Relaxed crystal structures

Sr2NbMoO6 (Fm-3m), relaxed in r2SCAN:
{"group": "Fm-3m", "cell": {"a": 8.051}, "sites": [["Sr", "8c", 0.25, 0.25, 0.25], ["Nb", "4a", 0, 0, 0], ["Mo", "4b", 0.5, 0.5, 0.5], ["O", "24e", 0.2467, 0, 0]]}

SrLaNb2O6 (Fm-3m), relaxed in r2SCAN:
{"group": "Fm-3m", "cell": {"a": 8.093}, "sites": [["Sr", "4a", 0, 0, 0], ["La", "4b", 0.5, 0.5, 0.5], ["Nb", "8c", 0.25, 0.25, 0.25], ["O", "24d", 0, 0.25, 0.25]]}

Nb2MoO3 (P4/mmm), relaxed in r2SCAN:
{"group": "P4/mmm", "cell": {"a": 4.21, "c": 4.146}, "sites": [["Mo", "1c", 0.5, 0.5, 0], ["Nb", "2e", 0, 0.5, 0.5], ["O", "2f", 0, 0.5, 0], ["O", "1b", 0, 0, 0.5]]}

LiNb2O4 (Pmma), relaxed in r2SCAN:
{"group": "Pmma", "cell": {"a": 10.512, "b": 2.936, "c": 5.083}, "sites": [["Li", "2a", 0, 0, 0], ["Nb", "2e", 0.25, 0, 0.6611], ["Nb", "2f", 0.25, 0.5, 0.175], ["O", "4i", 0.1333, 0, 0.328], ["O", "4j", 0.1313, 0.5, 0.8466]]}

TaNb2O3 (P42/mmc), relaxed in r2SCAN:
{"group": "P4_2/mmc", "cell": {"a": 4.223, "c": 8.397}, "sites": [["Ta", "2c", 0, 0.5, 0], ["Nb", "2d", 0, 0.5, 0.5], ["Nb", "2e", 0, 0, 0.25], ["O", "2b", 0.5, 0.5, 0], ["O", "4i", 0, 0.5, 0.2479]]}

TaNb2O3 (P-62m), relaxed in r2SCAN:
{"group": "P-62m", "cell": {"a": 4.955, "c": 3.319}, "sites": [["Ta", "1a", 0, 0, 0], ["Nb", "2d", "1/3", "2/3", 0.5], ["O", "3f", 0.4029, 0, 0]]}
